Relaxed structures from a DFT study of these cases:
- Hf in place of one Cu atom 1.0 Å below the Al-terminated θ-CuAl2(001) surface
- Hf in place of one Cu atom 3.5 Å below the Al-terminated θ-CuAl2(001) surface

They can include metastable forms, forms that only their symmetry keeps from distorting, and reference structures, such as a clean host or a free molecule. Many lattices were held, and may come from another functional. Learned potentials proposed many of the starting structures, and made any amorphous part.

A slab (48 Al, 19 Cu and 1 Hf atoms), relaxed in rev-vdW-DF2 with the first 24 atoms held:
68
Lattice="8.5418 0 0 0 8.5418 0 0 0 25.7" pbc="T T F"
Al 2.135 0.783 5.5
Al 5.054 2.135 5.5
Al 7.758 2.135 5.5
Al 2.135 3.488 5.5
Al 6.406 5.054 5.5
Al 0.783 6.406 5.5
Al 3.488 6.406 5.5
Al 6.406 7.758 5.5
Cu 0 0 6.717
Cu 4.271 0 6.717
Cu 0 4.271 6.717
Cu 4.271 4.271 6.717
Al 6.406 0.783 7.934
Al 0.783 2.135 7.934
Al 3.488 2.135 7.934
Al 6.406 3.488 7.934
Al 2.135 5.054 7.934
Al 5.054 6.406 7.934
Al 7.758 6.406 7.934
Al 2.135 7.758 7.934
Cu 0 0 9.15
Cu 4.271 0 9.15
Cu 0 4.271 9.15
Cu 4.271 4.271 9.15
Al 7.764 2.132 10.346
Al 6.392 5.039 10.337
Al 2.152 0.78 10.368
Al 5.038 2.14 10.356
Al 2.122 3.507 10.352
Al 0.781 6.404 10.355
Al 3.485 6.414 10.356
Al 6.411 7.752 10.356
Cu 0.007 8.537 11.54
Cu 4.291 0.005 11.592
Cu 4.229 4.274 11.562
Cu 8.522 4.28 11.582
Al 0.812 2.14 12.701
Al 6.36 3.446 12.682
Al 7.745 6.436 12.735
Al 6.432 0.785 12.756
Al 3.487 2.126 12.785
Al 2.086 5.06 12.783
Al 4.986 6.417 12.755
Al 2.17 7.745 12.777
Cu 4.17 4.264 13.99
Cu 8.461 4.302 14.048
Cu 0.074 8.522 13.953
Cu 4.318 0.024 14.057
Al 6.255 5.218 14.842
Al 7.77 2.1 14.943
Al 2.219 0.823 15.131
Al 2.028 3.55 15.209
Al 0.726 6.4 15.231
Al 6.557 7.923 15.215
Al 4.992 2.196 15.267
Al 3.498 6.46 15.295
Cu 0.151 0.165 16.442
Cu 4.209 4.286 16.499
Cu 4.604 8.44 16.628
Hf 7.868 4.215 16.884
Al 5.681 6.209 17.336
Al 6.696 1.387 17.369
Al 1.178 2.189 17.496
Al 2.018 5.173 17.482
Al 2.343 7.978 17.572
Al 3.772 1.896 17.858
Al 8.398 6.789 17.896
Al 5.585 3.591 18.505

A slab (48 Al, 19 Cu and 1 Hf atoms), relaxed in rev-vdW-DF2 with the first 24 atoms held:
68
Lattice="8.5418 0 0 0 8.5418 0 0 0 25.7" pbc="T T F"
Al 2.135 0.783 5.5
Al 5.054 2.135 5.5
Al 7.758 2.135 5.5
Al 2.135 3.488 5.5
Al 6.406 5.054 5.5
Al 0.783 6.406 5.5
Al 3.488 6.406 5.5
Al 6.406 7.758 5.5
Cu 0 0 6.717
Cu 4.271 0 6.717
Cu 0 4.271 6.717
Cu 4.271 4.271 6.717
Al 6.406 0.783 7.934
Al 0.783 2.135 7.934
Al 3.488 2.135 7.934
Al 6.406 3.488 7.934
Al 2.135 5.054 7.934
Al 5.054 6.406 7.934
Al 7.758 6.406 7.934
Al 2.135 7.758 7.934
Cu 0 0 9.15
Cu 4.271 0 9.15
Cu 0 4.271 9.15
Cu 4.271 4.271 9.15
Al 2.122 0.797 10.341
Al 7.772 2.137 10.341
Al 2.149 3.51 10.348
Al 0.769 6.405 10.344
Al 5.071 2.144 10.354
Al 6.413 5.043 10.357
Al 3.495 6.4 10.356
Al 6.393 7.763 10.377
Cu 4.24 0.007 11.575
Cu 0.003 4.266 11.583
Cu 4.305 4.277 11.557
Cu 8.531 8.535 11.554
Al 0.772 2.103 12.73
Al 3.517 2.161 12.722
Al 2.165 5.086 12.696
Al 6.364 0.805 12.774
Al 6.416 3.513 12.794
Al 5.066 6.424 12.76
Al 7.752 6.386 12.755
Al 2.091 7.743 12.768
Cu 4.203 0.022 13.996
Cu 0.035 4.236 14.042
Cu 4.349 4.326 14.018
Cu 8.446 8.518 13.964
Al 2.262 3.357 14.828
Al 3.442 6.414 15.125
Al 1.969 0.649 15.187
Al 7.629 2.082 15.171
Al 0.702 6.431 15.193
Al 6.276 7.75 15.168
Al 4.92 2.163 15.254
Al 6.453 4.984 15.295
Cu 8.378 8.492 16.435
Cu 4.042 0.116 16.499
Cu 4.092 4.31 16.607
Hf 0.416 4.064 16.77
Al 2.766 2.335 17.369
Al 6.292 3.257 17.508
Al 4.95 6.522 17.526
Al 7.604 6.364 17.55
Al 6.191 0.419 17.692
Al 2.33 5.784 17.77
Al 1.973 8.361 17.924
Al 0.021 1.708 18.154

A slab (48 Al, 19 Cu and 1 Hf atoms), relaxed in rev-vdW-DF2 with the first 24 atoms held:
68
Lattice="8.5418 0 0 0 8.5418 0 0 0 25.7" pbc="T T F"
Al 2.135 0.783 5.5
Al 5.054 2.135 5.5
Al 7.758 2.135 5.5
Al 2.135 3.488 5.5
Al 6.406 5.054 5.5
Al 0.783 6.406 5.5
Al 3.488 6.406 5.5
Al 6.406 7.758 5.5
Cu 0 0 6.717
Cu 4.271 0 6.717
Cu 0 4.271 6.717
Cu 4.271 4.271 6.717
Al 6.406 0.783 7.934
Al 0.783 2.135 7.934
Al 3.488 2.135 7.934
Al 6.406 3.488 7.934
Al 2.135 5.054 7.934
Al 5.054 6.406 7.934
Al 7.758 6.406 7.934
Al 2.135 7.758 7.934
Cu 0 0 9.15
Cu 4.271 0 9.15
Cu 0 4.271 9.15
Cu 4.271 4.271 9.15
Al 2.144 0.83 10.285
Al 5.087 2.165 10.34
Al 6.392 5.033 10.344
Al 0.776 6.383 10.323
Al 3.495 6.419 10.346
Al 6.42 7.76 10.339
Al 7.779 2.107 10.381
Al 2.113 3.502 10.379
Cu 4.361 0.069 11.546
Cu 8.488 4.216 11.586
Cu 4.232 4.294 11.571
Cu 0.037 8.49 11.622
Al 2.271 7.773 12.507
Al 7.578 6.356 12.621
Al 3.476 2.188 12.689
Al 6.507 0.68 12.834
Al 0.787 2.08 12.807
Al 6.292 3.501 12.792
Al 1.982 5.076 12.754
Al 4.938 6.43 12.794
Cu 4.256 0.056 13.976
Cu 4.07 4.407 14.04
Cu 8.363 4.397 14.049
Hf 0.327 8.119 14.449
Al 7.57 2.096 14.9
Al 3.004 6.613 15.016
Al 2.395 1.154 15.143
Al 4.851 2.298 15.187
Al 6.242 7.713 15.218
Al 1.908 3.734 15.255
Al 6.118 4.943 15.335
Al 0.226 5.839 16.023
Cu 4.235 0.123 16.58
Cu 3.721 4.702 16.66
Cu 7.816 3.65 16.807
Al 0.546 1.515 17.171
Al 1.931 7.699 17.286
Cu 7.88 7.825 17.327
Al 6.337 1.325 17.413
Al 5.302 6.598 17.478
Al 3.379 2.272 17.607
Al 1.499 4.208 18.011
Al 5.636 3.918 18.056
Al 7.768 5.597 18.555

A slab (48 Al, 19 Cu and 1 Hf atoms), relaxed in rev-vdW-DF2 with the first 24 atoms held:
68
Lattice="8.5418 0 0 0 8.5418 0 0 0 25.7" pbc="T T F"
Al 2.135 0.783 5.5
Al 5.054 2.135 5.5
Al 7.758 2.135 5.5
Al 2.135 3.488 5.5
Al 6.406 5.054 5.5
Al 0.783 6.406 5.5
Al 3.488 6.406 5.5
Al 6.406 7.758 5.5
Cu 0 0 6.717
Cu 4.271 0 6.717
Cu 0 4.271 6.717
Cu 4.271 4.271 6.717
Al 6.406 0.783 7.934
Al 0.783 2.135 7.934
Al 3.488 2.135 7.934
Al 6.406 3.488 7.934
Al 2.135 5.054 7.934
Al 5.054 6.406 7.934
Al 7.758 6.406 7.934
Al 2.135 7.758 7.934
Cu 0 0 9.15
Cu 4.271 0 9.15
Cu 0 4.271 9.15
Cu 4.271 4.271 9.15
Al 2.156 0.771 10.321
Al 7.733 2.152 10.288
Al 2.16 3.549 10.309
Al 6.412 7.762 10.335
Al 5.079 2.09 10.352
Al 6.411 5.064 10.357
Al 3.484 6.369 10.373
Al 0.773 6.459 10.382
Cu 0.005 0.086 11.642
Cu 4.323 4.228 11.584
Cu 8.532 4.394 11.559
Cu 4.222 8.437 11.584
Al 1.033 2.306 12.38
Al 6.503 3.297 12.724
Al 6.297 0.56 12.786
Al 3.672 2 12.761
Al 2.18 5.075 12.824
Al 5.115 6.298 12.75
Al 7.847 6.539 12.889
Al 2.066 7.817 12.916
Cu 0.015 4.145 13.973
Cu 4.319 4.081 14.031
Cu 4.275 8.284 14.072
Hf 0.007 0.757 14.415
Al 2.1 3.081 14.957
Al 6.488 5.262 15.061
Al 3.605 6.153 15.245
Al 0.811 6.483 15.207
Al 4.758 1.774 15.28
Al 6.442 7.801 15.516
Al 7.134 2.821 15.581
Al 2.408 0.35 15.688
Cu 4.855 3.904 16.494
Cu 0.362 4.34 16.46
Cu 0.209 8.316 16.988
Cu 4.435 8.323 16.994
Al 0.86 2.095 17.317
Al 2.628 4.397 17.508
Al 5.232 6.089 17.593
Al 6.605 1.002 17.685
Al 2.331 7.006 17.717
Al 3.654 1.945 17.819
Al 7.962 6.234 17.762
Al 6.893 3.801 18.076

A slab (48 Al, 19 Cu and 1 Hf atoms), relaxed in rev-vdW-DF2 with the first 24 atoms held:
68
Lattice="8.5418 0 0 0 8.5418 0 0 0 25.7" pbc="T T F"
Al 2.135 0.783 5.5
Al 5.054 2.135 5.5
Al 7.758 2.135 5.5
Al 2.135 3.488 5.5
Al 6.406 5.054 5.5
Al 0.783 6.406 5.5
Al 3.488 6.406 5.5
Al 6.406 7.758 5.5
Cu 0 0 6.717
Cu 4.271 0 6.717
Cu 0 4.271 6.717
Cu 4.271 4.271 6.717
Al 6.406 0.783 7.934
Al 0.783 2.135 7.934
Al 3.488 2.135 7.934
Al 6.406 3.488 7.934
Al 2.135 5.054 7.934
Al 5.054 6.406 7.934
Al 7.758 6.406 7.934
Al 2.135 7.758 7.934
Cu 0 0 9.15
Cu 4.271 0 9.15
Cu 0 4.271 9.15
Cu 4.271 4.271 9.15
Al 7.734 2.152 10.295
Al 2.149 3.517 10.316
Al 3.463 6.374 10.331
Al 6.406 7.743 10.314
Al 2.13 0.747 10.355
Al 5.056 2.092 10.362
Al 6.413 5.05 10.358
Al 0.768 6.465 10.401
Cu 4.309 4.24 11.535
Cu 0.001 4.369 11.538
Cu 4.18 8.429 11.587
Cu 8.517 0.083 11.673
Al 0.984 2.284 12.467
Al 6.288 0.602 12.674
Al 6.52 3.345 12.742
Al 5.098 6.313 12.727
Al 3.634 2.012 12.779
Al 2.159 5.122 12.772
Al 7.845 6.486 12.871
Al 1.974 7.907 12.99
Cu 4.292 4.121 13.898
Cu 0.064 4.154 13.957
Cu 4.226 8.371 14.052
Hf 8.326 0.924 14.606
Al 2.119 3.169 14.994
Al 5.453 1.827 15.06
Al 6.495 4.787 15.123
Al 6.319 7.443 15.096
Al 3.56 6.149 15.151
Al 0.789 6.483 15.192
Al 2.38 0.463 15.615
Cu 4.439 3.798 16.261
Cu 0.215 4.251 16.412
Cu 4.388 8.176 16.742
Al 6.759 0.547 17.207
Cu 0.481 8.133 17.2
Al 0.581 2.021 17.255
Al 6.671 3.392 17.468
Al 7.583 6.188 17.493
Al 5.005 5.869 17.551
Al 2.32 6.515 17.607
Al 2.472 3.9 17.725
Al 4.469 1.901 17.829
Al 2.435 0.505 18.521
